Relaxed structures: P-3m1 HfSe2(0001) on P63/mmc GaSe(0001)

1 cell of HfSe2(0001) on 1 of GaSe(0001), with [1-210] along [11-20]; the film is strained by +0.1% and +0.1% in the plane and +0.3% along its normal. The learned potential PET-MAD placed the film on the substrate, for up to three pairs of terminations. DFT then relaxed up to 6 Å on each side of the interface, with the rest of the substrate held and the rest of the film rigid, and the same atoms of each slab alone.

The interface (6 Ga, 4 Hf and 14 Se atoms), relaxed in r2SCAN+rVV10:
24
Lattice="3.7575 0 0 -1.8787 3.2541 0 0 0 60.48" pbc="T T F"
Se -0.001 2.173 7.383
Ga 1.877 1.087 8.547
Ga 1.88 1.085 10.987
Se 0 2.169 12.149
Se 1.879 1.085 15.408
Ga 0 2.169 16.568
Ga 0 2.169 19.001
Se 1.879 1.085 20.16
Se 0 2.169 23.42
Ga 1.879 1.085 24.578
Ga 1.882 1.084 27.01
Se 0.004 2.168 28.167
Se 1.894 1.079 31.359
Hf -1.864 3.249 32.916
Se 0.014 2.165 34.473
Se 1.895 1.081 37.57
Hf -1.863 3.25 39.125
Se 0.016 2.165 40.68
Se 1.895 1.081 43.779
Hf -1.863 3.25 45.334
Se 0.016 2.165 46.889
Se 1.892 1.079 49.995
Hf -1.86 3.242 51.545
Se 0.015 2.163 53.097

The strained slab of P-3m1 HfSe2(0001) alone (4 Hf and 8 Se atoms), relaxed in r2SCAN+rVV10:
12
Lattice="3.7575 0 0 -1.8787 3.2541 0 0 0 35.84" pbc="T T F"
Se 1.894 1.081 7.052
Hf -1.864 3.245 8.605
Se 0.015 2.168 10.155
Se 1.896 1.081 13.262
Hf -1.862 3.25 14.817
Se 0.017 2.165 16.372
Se 1.896 1.081 19.47
Hf -1.862 3.25 21.025
Se 0.017 2.165 22.58
Se 1.893 1.079 25.686
Hf -1.859 3.242 27.236
Se 0.017 2.163 28.788
